Relaxed structures from a DFT study of interstitial Mg at the threading screw (c-type) dislocation in GaN (P63mc)

They can include metastable forms and reference structures, such as a clean host or a free molecule. Learned potentials proposed many of the starting structures, and made any amorphous part.

The defect in the dipole's cell (Ga336MgN336, charge +1, net moment 1 μB), relaxed in r2SCAN:
673
Lattice="17.5781 -19.2567 2.5678 20.6375 19.2567 -2.5087 0 0 10.3674" pbc="T T T"
N 15.399 13.287 -1.389
N 16.972 10.53 -1.339
N 23.314 10.566 -1.305
N 24.9 13.326 -1.291
N 20.141 10.553 -1.244
N 18.555 13.311 -1.184
N 21.728 13.324 -1.159
N 23.305 16.09 -0.987
Ga 13.748 8.696 -0.919
Ga 26.52 8.729 -0.887
N 20.137 16.081 -0.94
Ga 15.352 11.441 -0.799
Ga 15.338 5.949 -0.664
Ga 24.904 6 -0.683
Ga 16.94 8.699 -0.686
Ga 23.322 8.735 -0.67
Ga 24.926 11.477 -0.731
Ga 20.131 8.718 -0.601
Ga 18.538 11.457 -0.617
Ga 21.731 11.472 -0.597
Ga 16.945 14.202 -0.564
Ga 18.532 5.965 -0.516
Ga 21.719 5.982 -0.52
Ga 20.136 14.209 -0.455
Ga 23.328 14.22 -0.507
Ga 23.299 3.244 -0.367
Ga 16.939 3.215 -0.335
Ga 20.122 3.228 -0.291
N 4.261 3.241 -0.249
Ga 18.549 16.952 -0.229
Ga 21.724 16.962 -0.217
Ga 12.191 0.463 0.015
Ga 15.368 0.468 -0.016
Ga 18.538 0.471 -0.008
Ga 21.683 0.482 -0.005
N 32.932 3.317 0.04
N 7.502 3.23 0.056
N 9.264 0.389 0.23
Ga 2.653 2.287 0.238
Ga 23.354 -2.276 0.355
Ga 5.839 2.285 0.353
Ga 34.517 2.257 0.429
N 28.281 -3.155 0.5
Ga 13.816 -2.283 0.476
N 9.056 5.95 0.498
N 31.239 5.95 0.51
Ga 26.54 -2.298 0.59
N 29.631 3.14 0.662
N 10.62 8.703 0.691
N 29.659 8.73 0.743
Ga 24.96 -5.043 0.775
N 8.947 -3.148 0.774
Mg 29.778 0.782 0.811
N 10.741 3.214 0.802
N 7.432 -5.929 0.92
Ga 12.24 -5.022 0.907
Ga 10.631 -2.243 0.935
Ga 9.055 2.385 0.869
Ga 7.4 5.031 0.87
Ga 32.966 5.154 0.893
N 28.047 5.975 0.929
Ga 31.44 2.84 0.997
N 12.22 5.946 0.966
N 13.79 8.698 1.036
Ga 10.65 -7.769 1.145
Ga 26.566 -7.791 1.076
Ga 8.987 7.776 1.146
N 26.484 8.737 1.07
Ga 28.154 -5.007 1.184
N 31.438 -3.199 1.171
N 15.392 11.435 1.154
N 24.899 11.499 1.224
N 5.819 -3.167 1.316
N 26.367 3.304 1.318
Ga 29.664 5.052 1.334
N 15.365 5.922 1.293
N 24.861 6.003 1.272
N 16.961 8.688 1.267
N 23.298 8.741 1.284
N 18.551 11.468 1.336
Ga 29.738 -7.797 1.447
Ga 9.063 -4.984 1.363
N 13.792 3.138 1.431
Ga 10.584 5.023 1.387
N 18.539 5.938 1.438
N 21.708 5.962 1.434
N 20.13 8.714 1.352
N 21.721 11.488 1.357
N 16.975 14.228 1.39
N 23.311 14.254 1.448
Ga 7.478 -7.77 1.5
N 34.551 -3.175 1.536
N 27.788 0.568 1.457
Ga 12.162 7.785 1.533
N 20.138 14.24 1.499
Ga 29.858 -2.247 1.644
N 16.955 3.169 1.621
N 23.271 3.208 1.588
Ga 28.112 7.821 1.551
Ga 13.755 10.533 1.645
Ga 31.35 -5.066 1.687
N 7.168 -0.375 1.66
N 20.123 3.187 1.664
Ga 26.522 10.574 1.718
N 18.552 16.997 1.726
N 21.719 17.003 1.738
Ga 5.88 -5.032 1.785
N 4.181 -0.393 1.808
Ga 26.474 5.134 1.825
Ga 15.343 7.782 1.835
Ga 24.91 7.844 1.849
Ga 15.375 13.243 1.848
Ga 7.402 -2.254 1.887
N 1.06 -0.412 1.861
N 33.077 -0.351 1.874
N 36.151 -0.413 1.933
N 15.397 0.396 1.939
N 18.558 0.421 1.947
N 21.715 0.432 1.95
N 24.849 0.433 1.916
Ga 27.829 2.327 1.935
Ga 13.746 5.027 1.863
Ga 16.951 10.523 1.892
Ga 23.327 10.573 1.927
Ga 24.931 13.321 1.938
N 12.242 0.29 1.97
Ga 12.223 2.219 2.048
Ga 18.538 7.792 1.993
Ga 21.726 7.816 1.996
Ga 20.137 10.551 1.987
Ga 18.545 13.287 2.045
Ga 16.939 5.043 2.09
Ga 23.307 5.079 2.072
Ga 21.735 13.306 2.072
Ga 4.261 -2.281 2.19
N 20.187 -2.327 2.245
Ga 32.958 -2.274 2.167
N 30.24 -0.426 2.214
Ga 24.848 2.331 2.25
N 2.639 2.351 2.194
Ga 20.127 5.057 2.153
Ga 23.33 16.057 2.241
N 15.43 -16.022 2.336
N 18.631 -16.019 2.261
N 17.002 -2.337 2.268
N 23.375 -2.328 2.312
Ga 8.809 0.344 2.304
Ga 15.367 2.288 2.31
N 5.817 2.379 2.302
Ga 20.136 16.04 2.29
N 13.828 -2.362 2.427
Ga 18.539 2.301 2.385
Ga 21.707 2.312 2.377
N 34.492 2.359 2.393
N 17.026 -13.281 2.515
N 20.226 -13.282 2.514
N 18.606 -5.071 2.476
N 21.799 -5.069 2.521
N 18.619 -10.544 2.608
N 17.016 -7.806 2.628
N 20.212 -7.808 2.611
N 15.412 -5.081 2.58
N 26.592 -2.329 2.556
Ga 26.496 -0.393 2.612
Ga 2.63 0.462 2.596
Ga 5.731 0.474 2.585
N 23.433 -13.29 2.689
N 13.854 -13.235 2.667
N 15.426 -10.531 2.69
N 21.82 -10.547 2.682
N 23.41 -7.806 2.749
N 24.993 -5.058 2.728
Ga 13.834 -0.46 2.746
Ga 16.983 -0.454 2.69
Ga 20.141 -0.448 2.687
Ga 23.295 -0.44 2.698
Ga 34.622 0.451 2.724
Ga 37.718 0.455 2.684
Ga 17.049 -16.975 2.82
N 13.812 -7.816 2.798
Ga 31.713 0.588 2.838
N 8.971 2.27 2.825
N 31.332 2.481 2.823
N 7.428 5.06 2.824
N 32.891 5.116 2.844
N 25.017 -10.556 2.912
N 12.205 -10.539 2.923
N 12.228 -5.092 2.858
N 10.675 -2.424 2.895
N 26.595 -7.811 3.03
Ga 18.599 -3.202 2.967
Ga 21.774 -3.198 2.995
Ga 4.22 3.214 2.979
Ga 15.457 -14.216 3.148
Ga 18.63 -14.218 3.069
Ga 21.806 -14.221 3.149
N 10.609 -7.772 3.102
N 28.178 -5.086 3.136
Ga 15.433 -3.21 3.06
Ga 10.714 -0.537 3.104
N 9.033 7.766 3.104
Ga 17.033 -11.461 3.246
Ga 20.211 -11.464 3.242
Ga 17.024 -5.955 3.2
Ga 20.198 -5.954 3.174
Ga 24.96 -3.17 3.153
Ga 15.44 -8.701 3.346
Ga 18.616 -8.708 3.256
Ga 21.795 -8.71 3.319
Ga 23.375 -5.95 3.3
N 9.009 -4.992 3.323
Ga 7.386 3.18 3.269
N 10.629 4.97 3.348
N 29.643 5.034 3.286
Ga 23.388 -11.471 3.4
Ga 13.86 -11.421 3.404
N 29.783 -7.8 3.403
Ga 13.85 -5.971 3.383
Ga 12.297 -3.241 3.361
Ga 33.009 3.273 3.36
Ga 24.969 -8.721 3.533
N 7.435 -7.755 3.458
N 12.205 7.752 3.491
N 28.072 7.795 3.507
Ga 12.24 -8.697 3.577
Ga 26.535 -5.97 3.595
N 31.421 -5.107 3.635
N 29.854 -2.573 3.579
N 13.791 10.527 3.601
Ga 10.652 -11.453 3.699
Ga 10.654 -5.931 3.727
N 5.847 -4.981 3.744
Ga 28.119 -3.269 3.701
Ga 8.984 5.924 3.723
Ga 31.302 5.96 3.726
N 26.489 10.565 3.673
N 7.431 -2.172 3.846
N 27.974 2.283 3.835
N 13.794 4.985 3.82
N 26.461 5.059 3.78
N 15.376 7.764 3.791
N 24.893 7.813 3.803
N 16.968 10.533 3.845
N 15.383 13.294 3.8
Ga 9.065 -8.688 3.907
Ga 28.147 -8.718 3.866
Ga 29.654 3.226 3.927
N 18.552 7.78 3.945
N 21.723 7.798 3.949
Ga 10.573 8.695 3.919
N 20.14 10.554 3.94
N 23.312 10.568 3.881
N 24.898 13.329 3.894
Ga 29.741 -5.972 4.033
Ga 9.081 -3.165 3.979
N 12.24 2.174 3.993
Ga 10.565 3.137 3.995
N 16.962 5.012 4.044
N 23.3 5.044 4.027
Ga 29.704 8.726 3.973
N 18.551 13.311 3.999
N 21.724 13.326 4.026
Ga 7.48 -5.928 4.148
N 32.975 -2.253 4.117
N 4.26 -2.233 4.146
Ga 29.889 -0.704 4.056
N 20.134 5.028 4.106
N 24.863 2.291 4.201
Ga 12.153 5.93 4.195
Ga 28.106 5.981 4.175
N 20.123 16.084 4.245
N 23.298 16.093 4.198
N 15.376 2.246 4.263
N 18.548 2.265 4.339
N 21.715 2.276 4.331
Ga 13.749 8.695 4.264
Ga 26.519 8.733 4.3
Ga 31.401 -3.34 4.409
Ga 15.347 11.444 4.386
Ga 5.901 -3.176 4.542
N 2.659 0.503 4.549
N 5.856 0.536 4.517
Ga 15.34 5.949 4.52
Ga 24.905 6.001 4.508
Ga 16.939 8.7 4.498
Ga 23.321 8.735 4.517
Ga 24.925 11.478 4.453
N 16.965 -0.492 4.644
N 20.144 -0.484 4.64
N 26.44 -0.464 4.611
N 37.695 0.495 4.638
Ga 26.465 3.276 4.578
Ga 20.131 8.719 4.584
Ga 18.537 11.457 4.567
Ga 21.729 11.473 4.588
Ga 16.941 14.199 4.617
N 13.769 -0.511 4.702
N 23.304 -0.485 4.651
N 34.527 0.489 4.678
Ga 13.737 3.2 4.655
Ga 18.533 5.964 4.669
Ga 21.721 5.982 4.665
Ga 20.131 14.211 4.73
Ga 23.325 14.222 4.678
N 17.039 -16.913 4.777
Ga 34.528 -3.231 4.753
Ga 28.019 0.532 4.822
N 31.371 0.466 4.769
Ga 16.942 3.214 4.849
Ga 23.303 3.246 4.825
N 18.588 -3.227 4.921
Ga 7.512 -0.404 4.9
N 4.261 3.242 4.935
Ga 20.128 3.226 4.894
N 18.621 -14.17 5.023
N 15.384 -3.233 5.016
N 21.789 -3.227 4.952
Ga 4.271 -0.451 5.044
Ga 18.527 16.949 4.959
Ga 21.714 16.962 4.967
N 15.428 -14.166 5.103
N 21.812 -14.166 5.102
N 20.204 -5.965 5.127
N 24.996 -3.224 5.116
Ga 1.079 -0.464 5.095
N 10.463 -0.408 5.084
Ga 24.879 0.506 5.103
N 17.016 -11.434 5.199
N 20.214 -11.436 5.194
N 18.61 -8.7 5.208
N 17.001 -5.963 5.153
Ga 32.951 -0.521 5.159
Ga 36.122 -0.481 5.175
Ga 12.194 0.463 5.199
Ga 15.374 0.468 5.168
Ga 18.552 0.471 5.176
Ga 21.723 0.481 5.176
N 7.502 3.23 5.24
N 15.408 -8.694 5.299
N 21.812 -8.706 5.272
N 13.792 -5.962 5.339
N 23.408 -5.969 5.256
N 12.162 -3.207 5.324
N 32.869 3.234 5.284
N 23.413 -11.451 5.354
N 13.82 -11.419 5.357
N 9.264 0.388 5.415
Ga 2.653 2.288 5.423
Ga 18.634 -16.043 5.491
N 12.199 -8.698 5.532
N 25.011 -8.724 5.489
Ga 16.996 -2.283 5.498
Ga 20.18 -2.28 5.474
Ga 23.362 -2.271 5.543
Ga 5.839 2.285 5.537
Ga 15.474 -16.041 5.561
N 26.605 -5.972 5.555
Ga 34.516 2.26 5.627
Ga 17.04 -13.288 5.746
Ga 20.211 -13.291 5.745
N 10.614 -11.46 5.653
N 10.589 -5.936 5.686
Ga 18.605 -5.033 5.707
N 28.217 -3.211 5.664
Ga 13.818 -2.282 5.66
N 9.056 5.949 5.682
N 31.243 5.961 5.682
Ga 18.619 -10.537 5.84
N 28.196 -8.73 5.824
Ga 20.204 -7.786 5.843
Ga 15.421 -5.035 5.81
Ga 21.787 -5.033 5.751
Ga 26.545 -2.282 5.759
Ga 13.881 -13.26 5.918
Ga 23.386 -13.302 5.917
Ga 15.444 -10.526 5.926
Ga 21.799 -10.543 5.912
N 9.021 -8.7 5.862
Ga 17.023 -7.782 5.861
Ga 31.306 2.243 5.9
N 29.627 3.197 5.867
N 10.621 8.7 5.875
N 29.661 8.726 5.929
Ga 13.834 -7.784 6.029
Ga 23.386 -7.792 5.978
N 29.788 -5.958 5.992
Ga 24.965 -5.031 5.953
N 8.946 -3.147 5.958
N 10.742 3.213 5.987
Ga 24.98 -10.559 6.141
N 7.431 -5.927 6.104
Ga 12.24 -5.02 6.091
Ga 10.632 -2.242 6.119
Ga 9.056 2.384 6.053
Ga 7.4 5.03 6.054
Ga 32.9 5.048 6.078
N 28.078 5.954 6.129
Ga 12.246 -10.533 6.151
N 12.222 5.944 6.151
N 13.793 8.695 6.219
Ga 10.65 -7.765 6.33
Ga 26.559 -7.797 6.259
N 31.396 -3.186 6.335
Ga 8.987 7.775 6.33
N 26.49 8.726 6.254
N 15.391 11.439 6.338
Ga 28.13 -5.035 6.371
N 24.902 11.494 6.408
Ga 9.063 -4.983 6.547
N 5.817 -3.166 6.5
N 26.489 3.169 6.517
Ga 29.725 5.019 6.525
N 15.368 5.921 6.477
N 24.899 5.956 6.459
N 16.963 8.687 6.451
N 20.137 8.707 6.537
N 23.312 8.723 6.469
N 18.555 11.463 6.52
N 21.726 11.481 6.541
Ga 29.737 -7.798 6.628
N 13.795 3.137 6.615
Ga 10.584 5.022 6.57
N 18.546 5.934 6.623
N 21.724 5.949 6.619
N 16.983 14.219 6.571
N 23.313 14.252 6.632
Ga 7.478 -7.768 6.685
N 34.53 -3.177 6.709
Ga 29.712 -2.291 6.674
Ga 12.164 7.784 6.717
Ga 28.117 7.803 6.735
N 20.141 14.238 6.683
N 7.165 -0.373 6.845
N 28.269 0.341 6.776
N 16.962 3.167 6.805
N 20.14 3.181 6.849
N 23.321 3.182 6.781
Ga 13.758 10.53 6.83
Ga 31.328 -5.054 6.879
Ga 26.524 10.566 6.901
N 18.55 16.994 6.912
N 21.72 17.002 6.921
Ga 5.878 -5.031 6.97
N 1.038 -0.411 7.048
N 4.173 -0.392 6.993
Ga 28.127 2.286 7.001
Ga 13.748 5.026 7.046
Ga 26.522 5.057 6.997
Ga 15.345 7.78 7.019
Ga 24.926 7.815 7.03
Ga 15.373 13.252 7.026
Ga 7.4 -2.253 7.072
N 32.919 -0.404 7.102
N 36.089 -0.414 7.129
N 29.531 -0.33 7.149
N 15.402 0.395 7.123
N 18.571 0.419 7.13
N 21.748 0.425 7.13
N 24.934 0.404 7.065
Ga 16.952 10.524 7.075
Ga 23.333 10.562 7.11
Ga 24.933 13.318 7.122
N 12.245 0.29 7.153
Ga 12.225 2.219 7.231
Ga 18.541 7.79 7.176
Ga 21.734 7.806 7.18
Ga 20.141 10.546 7.171
Ga 18.549 13.282 7.229
Ga 16.943 5.042 7.274
Ga 20.135 5.052 7.336
Ga 23.327 5.06 7.258
Ga 21.738 13.302 7.255
N 18.631 -16.018 7.446
Ga 4.256 -2.281 7.375
N 20.195 -2.329 7.429
Ga 32.917 -2.328 7.365
Ga 24.919 2.3 7.438
N 2.634 2.35 7.378
Ga 23.33 16.056 7.425
N 15.428 -16.021 7.517
N 17.006 -2.338 7.452
N 23.395 -2.335 7.501
Ga 8.807 0.344 7.49
Ga 15.371 2.288 7.493
N 5.814 2.379 7.486
Ga 20.136 16.04 7.473
N 13.83 -2.362 7.611
Ga 18.548 2.3 7.569
Ga 21.73 2.306 7.56
N 34.477 2.338 7.578
N 17.018 -13.283 7.7
N 20.224 -13.283 7.698
N 18.607 -5.072 7.66
N 21.801 -5.07 7.704
N 26.62 -2.409 7.729
N 18.616 -10.546 7.793
N 17.013 -7.81 7.813
N 20.211 -7.809 7.795
N 15.413 -5.081 7.763
Ga 26.459 -0.515 7.835
Ga 2.617 0.461 7.78
Ga 5.726 0.474 7.769
N 13.816 -13.276 7.868
N 23.432 -13.291 7.873
N 15.415 -10.544 7.877
N 21.819 -10.549 7.865
N 23.409 -7.811 7.931
N 24.994 -5.074 7.908
Ga 13.837 -0.46 7.93
Ga 16.989 -0.454 7.873
Ga 20.156 -0.449 7.868
Ga 23.325 -0.446 7.882
Ga 34.512 0.432 7.908
Ga 31.37 0.456 7.894
Ga 37.679 0.452 7.868
N 31.273 2.356 7.9
Ga 17.048 -16.973 8.006
N 13.812 -7.816 7.982
N 12.229 -5.093 8.042
N 8.969 2.27 8.008
N 7.427 5.06 8.007
N 32.865 5.079 8.028
N 25.017 -10.558 8.096
N 12.204 -10.538 8.106
N 10.676 -2.423 8.078
N 26.595 -7.817 8.215
Ga 15.435 -3.21 8.244
Ga 18.602 -3.202 8.151
Ga 21.781 -3.199 8.181
Ga 4.217 3.213 8.162
Ga 15.445 -14.219 8.335
Ga 18.626 -14.218 8.254
Ga 21.805 -14.221 8.333
N 10.61 -7.774 8.286
N 28.182 -5.11 8.33
Ga 10.716 -0.536 8.286
N 9.034 7.766 8.287
Ga 17.028 -11.464 8.43
Ga 20.209 -11.465 8.426
Ga 18.615 -8.71 8.44
Ga 17.023 -5.957 8.384
Ga 20.199 -5.955 8.358
Ga 24.969 -3.196 8.355
Ga 32.908 3.195 8.432
Ga 15.435 -8.71 8.53
Ga 21.793 -8.712 8.503
Ga 23.374 -5.957 8.484
N 9.01 -4.993 8.507
Ga 12.298 -3.241 8.544
Ga 7.385 3.18 8.453
N 10.629 4.971 8.532
N 29.651 4.999 8.49
Ga 13.843 -11.45 8.587
Ga 23.387 -11.472 8.584
N 7.435 -7.758 8.642
N 29.787 -7.808 8.585
Ga 13.85 -5.972 8.567
N 29.876 -2.562 8.609
Ga 24.968 -8.724 8.717
N 12.205 7.752 8.674
N 28.073 7.788 8.691
Ga 12.241 -8.7 8.761
Ga 26.534 -5.979 8.787
N 31.413 -5.089 8.828
N 13.792 10.527 8.786
Ga 10.657 -11.463 8.881
Ga 10.654 -5.932 8.911
N 5.847 -4.982 8.927
Ga 28.16 -3.298 8.892
N 26.453 5.053 8.947
Ga 8.983 5.925 8.907
Ga 31.298 5.94 8.908
N 26.491 10.561 8.856
Ga 28.149 -8.722 9.049
N 7.431 -2.172 9.03
N 27.96 2.269 8.952
N 13.793 4.986 9.003
N 15.376 7.764 8.974
N 24.893 7.81 8.982
Ga 9.065 -8.693 9.09
Ga 29.53 -0.789 9.119
Ga 29.698 3.149 9.057
N 18.552 7.78 9.128
N 21.723 7.797 9.133
Ga 10.573 8.697 9.103
Ga 29.749 -5.986 9.221
Ga 9.081 -3.165 9.162
N 12.238 2.175 9.176
Ga 10.565 3.137 9.179
N 16.961 5.013 9.227
N 23.298 5.041 9.21
Ga 29.704 8.72 9.153
Ga 7.48 -5.93 9.331
N 32.99 -2.297 9.306
N 4.26 -2.234 9.33
N 20.132 5.029 9.289
Ga 28.105 5.964 9.335
N 15.373 2.246 9.446
N 24.859 2.269 9.39
Ga 12.152 5.931 9.378
N 18.543 2.265 9.522
N 21.706 2.275 9.512
Ga 31.37 -3.3 9.589
Ga 5.902 -3.177 9.725
N 2.654 0.502 9.731
N 5.854 0.536 9.7
Ga 26.476 3.273 9.729
N 26.195 -0.606 9.763
N 16.955 -0.494 9.826
N 20.118 -0.489 9.82
N 23.236 -0.494 9.828
N 31.173 0.154 9.78
N 37.681 0.493 9.819
Ga 13.735 3.2 9.838
Ga 34.532 -3.244 9.944
N 13.765 -0.511 9.885
Ga 27.704 0.482 9.927
N 34.48 0.489 9.852
N 17.026 -16.917 9.961
N 18.583 -3.231 10.105
N 21.781 -3.234 10.136
Ga 7.511 -0.404 10.083
N 18.616 -14.174 10.207
N 15.382 -3.235 10.2
Ga 4.269 -0.451 10.226
N 15.422 -14.18 10.289
N 21.81 -14.167 10.285
N 16.998 -5.967 10.337
N 20.201 -5.969 10.311
N 24.987 -3.254 10.313
Ga 1.071 -0.463 10.274
Ga 32.868 -0.517 10.274
Ga 36.094 -0.477 10.345
N 10.462 -0.408 10.266
Ga 24.785 0.498 10.333
N 17.012 -11.44 10.383
N 20.212 -11.439 10.378
N 18.608 -8.704 10.392
N 23.404 -5.978 10.44
N 23.413 -11.45 10.538
N 13.813 -11.435 10.539
N 15.405 -8.7 10.482
N 21.81 -8.71 10.456
N 13.791 -5.965 10.523
N 12.161 -3.209 10.508
Ga 15.452 -16.056 10.747
Ga 18.625 -16.048 10.674
N 12.198 -8.705 10.717
N 25.014 -8.721 10.674
N 26.616 -5.96 10.746
Ga 16.993 -2.285 10.681
Ga 20.174 -2.282 10.657
N 10.612 -11.473 10.84
Ga 17.033 -13.295 10.928
Ga 20.208 -13.294 10.928
N 10.589 -5.938 10.87
Ga 18.603 -5.035 10.89
Ga 21.785 -5.037 10.934
Ga 18.616 -10.54 11.023
N 9.022 -8.704 11.046
N 28.199 -8.729 11.007
Ga 17.02 -7.786 11.043
Ga 20.203 -7.789 11.026
Ga 15.42 -5.037 10.994
Ga 13.859 -13.287 11.077
Ga 23.385 -13.302 11.101
Ga 15.437 -10.535 11.105
Ga 21.797 -10.545 11.096
Ga 13.833 -7.788 11.212
Ga 23.384 -7.796 11.162
N 29.798 -5.957 11.178
Ga 24.981 -10.557 11.324
Ga 12.244 -10.542 11.332
